Relaxed structures from a DFT study of an adlayer of CN on Si-terminated NiSi2(111)

They can include metastable forms and reference structures, such as a clean host or a free molecule. Learned potentials proposed many of the starting structures, and made any amorphous part.

A slab (C18N18Ni36Si72), relaxed in rev-vdW-DF2 with the first 54 atoms held:
144
Lattice="11.5344 0 0 -5.7672 9.9891 0 0 0 27.5" pbc="T T F"
Si 0 2.22 6
Si 3.845 2.22 6
Si 7.69 2.22 6
Si -1.922 5.55 6
Si 1.922 5.55 6
Si 5.767 5.55 6
Si -3.845 8.879 6
Si 0 8.879 6
Si 3.845 8.879 6
Ni 1.922 1.11 6.785
Ni 5.767 1.11 6.785
Ni 9.612 1.11 6.785
Ni 0 4.44 6.785
Ni 3.845 4.44 6.785
Ni 7.69 4.44 6.785
Ni -1.922 7.769 6.785
Ni 1.922 7.769 6.785
Ni 5.767 7.769 6.785
Si 0 0 7.57
Si 3.845 0 7.57
Si 7.69 0 7.57
Si -1.922 3.33 7.57
Si 1.922 3.33 7.57
Si 5.767 3.33 7.57
Si -3.845 6.659 7.57
Si 0 6.659 7.57
Si 3.845 6.659 7.57
Si 1.922 1.11 9.139
Si 5.767 1.11 9.139
Si 9.612 1.11 9.139
Si 0 4.44 9.139
Si 3.845 4.44 9.139
Si 7.69 4.44 9.139
Si -1.922 7.769 9.139
Si 1.922 7.769 9.139
Si 5.767 7.769 9.139
Ni 0 0 9.924
Ni 3.845 0 9.924
Ni 7.69 0 9.924
Ni -1.922 3.33 9.924
Ni 1.922 3.33 9.924
Ni 5.767 3.33 9.924
Ni -3.845 6.659 9.924
Ni 0 6.659 9.924
Ni 3.845 6.659 9.924
Si 0 2.22 10.709
Si 3.845 2.22 10.709
Si 7.69 2.22 10.709
Si -1.922 5.55 10.709
Si 1.922 5.55 10.709
Si 5.767 5.55 10.709
Si -3.845 8.879 10.709
Si 0 8.879 10.709
Si 3.845 8.879 10.709
Si -1.864 3.323 12.314
Si 1.99 3.309 12.303
Si 5.853 3.317 12.294
Si -3.806 6.648 12.265
Si 0.025 6.626 12.283
Si 3.878 6.637 12.272
Si -1.91 9.967 12.272
Si 1.928 9.974 12.272
Si 5.757 9.971 12.277
Ni 5.83 5.57 13.036
Ni -0.002 8.842 13.018
Ni 3.812 8.844 13.033
Ni -3.868 8.866 13.007
Ni 0.08 2.186 13.053
Ni 3.953 2.181 13.051
Ni 7.778 2.19 13.078
Ni 1.961 5.548 13.061
Ni -1.905 5.557 13.076
Si 3.947 4.42 13.819
Si 2.037 1.083 13.945
Si 0.039 4.396 13.902
Si 7.697 4.413 13.938
Si -1.949 7.776 13.919
Si 5.894 1.055 13.963
Si 9.723 1.057 13.959
Si 1.908 7.731 13.99
Si 5.733 7.764 13.95
Si -3.87 8.837 15.328
Si 0.043 8.823 15.342
Si 2.033 5.446 15.435
Si 3.801 8.796 15.39
Si 4.049 2.018 15.469
Si 0.173 2.089 15.471
Si 7.881 2.079 15.49
Si -1.896 5.526 15.457
Si 5.739 5.555 15.465
Ni 3.877 4.215 16.046
Ni -0.016 4.312 16.157
Ni 7.65 4.294 16.186
Ni -1.835 7.861 16.199
Ni 5.799 7.875 16.246
Ni 2.18 0.912 16.282
Ni 6.039 0.891 16.33
Ni 9.86 0.9 16.295
Ni 2.085 7.586 16.347
C 0.843 5.869 17.125
C -0.75 2.645 17.247
C 3.123 2.654 17.242
C -3.101 5.822 17.159
C 6.953 2.653 17.268
C 5.097 9.546 17.44
C -2.631 9.642 17.491
C 1.194 9.684 17.574
C 4.591 4.812 17.743
Si -4.135 7.274 17.721
Si -0.252 7.274 17.699
N 0.89 4.797 17.878
N 8.584 4.814 17.945
N -2.813 8.425 17.91
N 1.032 8.46 17.94
Si 0.779 0.597 18.04
N 4.869 8.387 18.016
Si 4.623 0.616 18.114
Si 8.503 0.654 18.079
N 0.263 2.241 18.219
Si 3.485 7.34 18.198
N 4.095 2.256 18.254
N 7.96 2.281 18.254
Si 1.662 3.326 18.292
Si 5.519 3.287 18.334
Si 9.37 3.349 18.337
N 4.3 5.824 18.349
C -0.886 6.845 19.371
C 6.875 6.876 19.443
C 1.428 0.156 19.704
N 5.154 0.152 19.684
C 9.227 0.272 19.728
C 2.697 7.354 19.857
N 6.024 3.441 19.953
C -1.544 3.451 20.048
C 2.278 3.531 20
N -1.416 6.577 20.373
N 6.471 6.601 20.5
N 9.805 0.127 20.73
N -3.817 9.964 20.73
N 2.087 7.207 20.839
C -0.216 9.942 20.79
N -1.116 3.481 21.13
C 6.352 3.486 21.098
N 2.728 3.729 21.055

A slab (C18N18Ni36Si72), relaxed in rev-vdW-DF2 with the first 54 atoms held:
144
Lattice="11.5344 0 0 -5.7672 9.9891 0 0 0 27.5" pbc="T T F"
Si 0 2.22 6
Si 3.845 2.22 6
Si 7.69 2.22 6
Si -1.922 5.55 6
Si 1.922 5.55 6
Si 5.767 5.55 6
Si -3.845 8.879 6
Si 0 8.879 6
Si 3.845 8.879 6
Ni 1.922 1.11 6.785
Ni 5.767 1.11 6.785
Ni 9.612 1.11 6.785
Ni 0 4.44 6.785
Ni 3.845 4.44 6.785
Ni 7.69 4.44 6.785
Ni -1.922 7.769 6.785
Ni 1.922 7.769 6.785
Ni 5.767 7.769 6.785
Si 0 0 7.57
Si 3.845 0 7.57
Si 7.69 0 7.57
Si -1.922 3.33 7.57
Si 1.922 3.33 7.57
Si 5.767 3.33 7.57
Si -3.845 6.659 7.57
Si 0 6.659 7.57
Si 3.845 6.659 7.57
Si 1.922 1.11 9.139
Si 5.767 1.11 9.139
Si 9.612 1.11 9.139
Si 0 4.44 9.139
Si 3.845 4.44 9.139
Si 7.69 4.44 9.139
Si -1.922 7.769 9.139
Si 1.922 7.769 9.139
Si 5.767 7.769 9.139
Ni 0 0 9.924
Ni 3.845 0 9.924
Ni 7.69 0 9.924
Ni -1.922 3.33 9.924
Ni 1.922 3.33 9.924
Ni 5.767 3.33 9.924
Ni -3.845 6.659 9.924
Ni 0 6.659 9.924
Ni 3.845 6.659 9.924
Si 0 2.22 10.709
Si 3.845 2.22 10.709
Si 7.69 2.22 10.709
Si -1.922 5.55 10.709
Si 1.922 5.55 10.709
Si 5.767 5.55 10.709
Si -3.845 8.879 10.709
Si 0 8.879 10.709
Si 3.845 8.879 10.709
Si 3.86 0.006 12.279
Si -1.852 3.313 12.311
Si 2.003 3.323 12.313
Si 5.852 3.311 12.296
Si -3.804 6.632 12.267
Si 0.013 6.631 12.283
Si 3.874 6.624 12.272
Si 1.929 9.971 12.272
Si 5.77 9.968 12.27
Ni 0.101 2.18 13.044
Ni 5.821 5.546 13.031
Ni 3.825 8.84 13.01
Ni -3.856 8.856 12.996
Ni -0.011 8.855 13.018
Ni 3.956 2.214 13.097
Ni 7.791 2.182 13.068
Ni -1.905 5.541 13.1
Ni 1.945 5.564 13.063
Si 2.05 1.079 13.941
Si 9.738 1.053 13.939
Si 0.049 4.382 13.91
Si 3.902 4.446 13.924
Si -1.946 7.77 13.92
Si 5.749 7.75 13.9
Si 5.884 1.075 13.975
Si 7.695 4.39 13.95
Si 1.901 7.76 13.954
Si -3.856 8.841 15.312
Si 0.018 8.834 15.34
Si 3.834 8.796 15.344
Si 5.795 5.536 15.417
Si 0.194 2.065 15.462
Si 4.057 2.146 15.534
Si 7.881 2.05 15.484
Si -1.889 5.512 15.485
Si 1.941 5.518 15.458
Ni 7.621 4.235 16.214
Ni -0.035 4.259 16.162
Ni 3.844 4.368 16.179
Ni 5.82 7.827 16.184
Ni -1.841 7.867 16.202
Ni 2.192 0.911 16.273
Ni 6.026 0.891 16.337
Ni 9.887 0.874 16.27
Ni 2.003 7.803 16.277
C -0.755 2.572 17.246
C -3.083 5.747 17.153
C 0.688 5.765 17.213
C 3.12 2.647 17.288
C 6.955 2.58 17.311
C 5.14 9.454 17.377
C -2.677 9.597 17.468
C 1.228 9.582 17.479
Si -4.137 7.199 17.674
Si -0.312 7.25 17.756
C 4.762 4.694 17.906
N 4.099 5.693 17.851
N 4.883 8.282 17.942
N -2.858 8.382 17.913
Si 0.786 0.521 18.027
Si 8.522 0.56 18.023
N 0.883 4.741 17.963
N 8.588 4.742 17.958
Si 3.428 7.321 17.99
N 1.002 8.395 17.97
Si 4.59 0.557 18.067
N 0.257 2.163 18.217
N 4.092 2.201 18.299
N 7.986 2.184 18.263
Si 1.646 3.256 18.339
Si 9.376 3.276 18.345
Si 5.569 3.144 18.457
C 6.767 6.725 19.345
C -0.972 6.821 19.421
N 5.143 0.046 19.62
C 1.385 0.045 19.699
C 9.207 0.101 19.672
C 2.766 7.096 19.69
N 6.069 3.213 20.077
C -1.535 3.36 20.057
C 2.255 3.396 20.055
N 6.236 6.358 20.314
N -1.526 6.51 20.397
N 2.219 6.808 20.678
N -3.911 9.793 20.738
C -0.208 9.802 20.712
N 3.967 9.903 20.694
N -1.103 3.364 21.138
N 2.723 3.518 21.114
C 6.406 3.25 21.22

A slab (C18N18Ni36Si72), relaxed in rev-vdW-DF2 with the first 54 atoms held:
144
Lattice="11.5344 0 0 -5.7672 9.9891 0 0 0 27.5" pbc="T T F"
Si 0 2.22 6
Si 3.845 2.22 6
Si 7.69 2.22 6
Si -1.922 5.55 6
Si 1.922 5.55 6
Si 5.767 5.55 6
Si -3.845 8.879 6
Si 0 8.879 6
Si 3.845 8.879 6
Ni 1.922 1.11 6.785
Ni 5.767 1.11 6.785
Ni 9.612 1.11 6.785
Ni 0 4.44 6.785
Ni 3.845 4.44 6.785
Ni 7.69 4.44 6.785
Ni -1.922 7.769 6.785
Ni 1.922 7.769 6.785
Ni 5.767 7.769 6.785
Si 0 0 7.57
Si 3.845 0 7.57
Si 7.69 0 7.57
Si -1.922 3.33 7.57
Si 1.922 3.33 7.57
Si 5.767 3.33 7.57
Si -3.845 6.659 7.57
Si 0 6.659 7.57
Si 3.845 6.659 7.57
Si 1.922 1.11 9.139
Si 5.767 1.11 9.139
Si 9.612 1.11 9.139
Si 0 4.44 9.139
Si 3.845 4.44 9.139
Si 7.69 4.44 9.139
Si -1.922 7.769 9.139
Si 1.922 7.769 9.139
Si 5.767 7.769 9.139
Ni 0 0 9.924
Ni 3.845 0 9.924
Ni 7.69 0 9.924
Ni -1.922 3.33 9.924
Ni 1.922 3.33 9.924
Ni 5.767 3.33 9.924
Ni -3.845 6.659 9.924
Ni 0 6.659 9.924
Ni 3.845 6.659 9.924
Si 0 2.22 10.709
Si 3.845 2.22 10.709
Si 7.69 2.22 10.709
Si -1.922 5.55 10.709
Si 1.922 5.55 10.709
Si 5.767 5.55 10.709
Si -3.845 8.879 10.709
Si 0 8.879 10.709
Si 3.845 8.879 10.709
Si -3.825 6.661 12.25
Si -1.864 3.333 12.312
Si 1.997 3.313 12.32
Si 5.842 3.324 12.295
Si 0.027 6.612 12.297
Si 3.861 6.644 12.278
Si -5.763 9.985 12.264
Si -1.901 9.967 12.272
Si 1.925 9.975 12.27
Ni 0.084 2.195 13.045
Ni -1.944 5.569 13.048
Ni 5.809 5.588 13.03
Ni -0.004 8.828 13.026
Ni -3.855 8.878 13.006
Ni 3.83 8.868 13.005
Ni 3.959 2.177 13.075
Ni 7.774 2.196 13.065
Ni 1.966 5.538 13.105
Si 3.929 4.431 13.837
Si 0.021 4.43 13.877
Si 7.672 4.412 13.924
Si -1.952 7.764 13.938
Si 5.75 7.787 13.92
Si 5.917 1.018 13.967
Si 2.032 1.091 13.955
Si 9.724 1.082 13.957
Si 1.927 7.754 13.977
Si -3.843 8.844 15.325
Si 3.857 8.859 15.33
Si -1.99 5.524 15.436
Si 5.753 5.596 15.435
Si 0.009 8.758 15.368
Si 4.094 1.964 15.47
Si 0.164 2.144 15.463
Si 7.862 2.059 15.486
Si 2.14 5.569 15.636
Ni 4.018 4.186 16.043
Ni -0.176 4.328 16.074
Ni 7.585 4.267 16.183
Ni -1.853 7.774 16.243
Ni 5.816 7.903 16.209
Ni 6.062 0.814 16.324
Ni 2.191 0.914 16.289
Ni 9.877 0.924 16.305
Ni 2.069 7.84 16.278
C 3.221 2.618 17.179
C -0.773 2.653 17.246
C -3.172 5.799 17.189
C 6.923 2.565 17.277
C 1.249 4.944 17.286
C 1.266 9.449 17.498
C -2.657 9.632 17.521
C 5.122 9.607 17.459
N 0.151 5.497 17.742
Si -4.192 7.267 17.743
C 4.649 4.8 17.767
N 8.494 4.751 17.929
Si -0.378 7.148 17.897
N 0.997 8.235 17.928
N -2.869 8.418 17.913
N 4.909 8.418 17.977
Si 8.482 0.545 18.064
Si 4.651 0.575 18.083
Si 0.794 0.672 18.079
Si 1.755 3.362 18.121
Si 3.516 7.359 18.089
N 7.946 2.184 18.241
N 0.292 2.337 18.195
N 4.122 2.215 18.259
Si 9.33 3.303 18.328
N 4.356 5.854 18.293
Si 5.531 3.253 18.373
C 6.817 6.913 19.473
N 5.275 0.156 19.634
C -1.103 7.078 19.584
C 1.474 0.262 19.736
C 9.259 0.255 19.712
C 2.277 3.692 19.843
C 2.736 7.383 19.757
N 6.052 3.428 19.983
C -1.584 3.502 20.031
N 6.419 6.664 20.539
N -1.628 6.944 20.615
C 5.795 0.041 20.7
N 2.037 0.087 20.741
N 9.891 0.211 20.691
N 2.164 7.258 20.764
N 2.663 3.955 20.91
C 6.378 3.529 21.126
N -1.147 3.662 21.098
